Relaxed structures: P-3m1 ZrSe2(0001) on R-3m Bi2Te3(0001)

4 cells of ZrSe2(0001) on 3 of Bi2Te3(0001), with [2-1-10] along [10-10]; the film is strained by +0.2% and +0.2% in the plane and +0.2% along its normal. The learned potential PET-MAD placed the film on the substrate, for up to three pairs of terminations. DFT then relaxed up to 6 Å on each side of the interface, with the rest of the substrate held and the rest of the film rigid, and the same atoms of each slab alone.

The interface (18 Bi, 32 Se, 27 Te and 16 Zr atoms), relaxed in r2SCAN+rVV10:
93
Lattice="0 7.6092 0 -6.5898 -3.8046 0 0 0 67.2" pbc="T T F"
Te -6.583 -3.8 6.819
Te -4.386 0.005 6.819
Te -2.189 3.81 6.819
Bi -4.386 -2.531 8.526
Bi -6.583 1.273 8.526
Bi -2.19 1.273 8.526
Te -6.586 -1.264 10.59
Te -2.193 -1.264 10.59
Te -4.39 2.54 10.59
Bi -4.393 0 12.626
Bi 0 0 12.626
Bi -2.197 3.805 12.626
Te -4.393 -2.536 14.345
Te -2.197 1.268 14.345
Te 0 5.073 14.345
Te -2.197 -1.268 17.358
Te -4.393 2.536 17.358
Te 0 2.536 17.358
Bi -4.393 0 19.077
Bi 0 0 19.077
Bi -2.197 3.805 19.077
Te -4.393 -2.536 21.115
Te -2.197 1.268 21.115
Te 0 5.073 21.115
Bi -2.197 -1.268 23.153
Bi -4.393 2.536 23.153
Bi 0 2.536 23.153
Te -4.393 0 24.872
Te 0 0 24.872
Te -2.197 3.805 24.872
Te -4.393 -2.536 27.885
Te -2.197 1.268 27.885
Te 0 5.073 27.885
Bi -2.197 -1.268 29.604
Bi -4.393 2.536 29.604
Bi 0 2.536 29.604
Te -4.391 -0.001 31.647
Te -0.003 0.005 31.639
Te -2.2 3.799 31.64
Bi -2.203 1.263 33.69
Bi -4.391 5.07 33.683
Bi -0.006 5.077 33.674
Te -6.576 -1.251 35.376
Te -2.207 -1.273 35.398
Te -4.405 2.521 35.389
Se -4.041 0.005 38.781
Se -0.755 1.903 38.815
Se -4.032 3.825 38.802
Se -0.737 5.706 38.794
Zr -5.139 -1.893 40.36
Zr -1.844 0 40.359
Zr -5.133 1.909 40.356
Zr -1.841 3.812 40.364
Se -6.231 0.011 41.922
Se -2.943 1.905 41.92
Se -6.235 3.808 41.916
Se -2.943 5.716 41.926
Se -4.038 0.007 44.959
Se -0.743 1.909 44.959
Se -4.038 3.811 44.959
Se -0.743 5.714 44.959
Zr -5.137 -1.895 46.524
Zr -1.842 0.008 46.524
Zr -5.137 1.91 46.524
Zr -1.842 3.812 46.524
Se -6.237 0.008 48.088
Se -2.943 1.91 48.088
Se -6.237 3.812 48.088
Se -2.943 5.715 48.088
Se -4.038 0.007 51.166
Se -0.743 1.909 51.166
Se -4.038 3.811 51.166
Se -0.743 5.714 51.166
Zr -5.137 -1.895 52.73
Zr -1.842 0.008 52.73
Zr -5.137 1.91 52.73
Zr -1.842 3.812 52.73
Se -6.237 0.008 54.295
Se -2.943 1.91 54.295
Se -6.237 3.812 54.295
Se -2.943 5.715 54.295
Se -4.04 0.019 57.319
Se -0.745 1.921 57.319
Se -4.04 3.823 57.319
Se -0.745 5.725 57.319
Zr -5.143 -1.893 58.872
Zr -1.849 0.01 58.872
Zr -5.143 1.912 58.872
Zr -1.849 3.814 58.872
Se -6.238 0.017 60.428
Se -2.943 1.919 60.428
Se -6.238 3.822 60.428
Se -2.943 5.724 60.428

The strained slab of P-3m1 ZrSe2(0001) alone (32 Se and 16 Zr atoms), relaxed in r2SCAN+rVV10:
48
Lattice="0 7.6092 0 -6.5898 -3.8046 0 0 0 35.84" pbc="T T F"
Se -4.041 0.009 7.124
Se -0.746 1.911 7.124
Se -4.041 3.814 7.124
Se -0.746 5.716 7.124
Zr -5.136 -1.897 8.683
Zr -1.841 0.005 8.683
Zr -5.136 1.908 8.683
Zr -1.841 3.81 8.683
Se -6.238 0.01 10.237
Se -2.943 1.912 10.237
Se -6.238 3.814 10.237
Se -2.943 5.717 10.237
Se -4.035 0.006 13.247
Se -0.741 1.908 13.247
Se -4.035 3.81 13.247
Se -0.741 5.713 13.247
Zr -5.135 -1.896 14.811
Zr -1.84 0.007 14.811
Zr -5.135 1.909 14.811
Zr -1.84 3.811 14.811
Se -6.235 0.007 16.376
Se -2.94 1.909 16.376
Se -6.235 3.811 16.376
Se -2.94 5.714 16.376
Se -4.035 0.006 19.454
Se -0.741 1.908 19.454
Se -4.035 3.81 19.454
Se -0.741 5.713 19.454
Zr -5.135 -1.896 21.018
Zr -1.84 0.007 21.018
Zr -5.135 1.909 21.018
Zr -1.84 3.811 21.018
Se -6.235 0.007 22.582
Se -2.94 1.909 22.582
Se -6.235 3.811 22.582
Se -2.94 5.714 22.582
Se -4.038 0.018 25.607
Se -0.743 1.92 25.607
Se -4.038 3.822 25.607
Se -0.743 5.724 25.607
Zr -5.141 -1.894 27.159
Zr -1.846 0.009 27.159
Zr -5.141 1.911 27.159
Zr -1.846 3.813 27.159
Se -6.235 0.016 28.716
Se -2.941 1.918 28.716
Se -6.235 3.821 28.716
Se -2.941 5.723 28.716
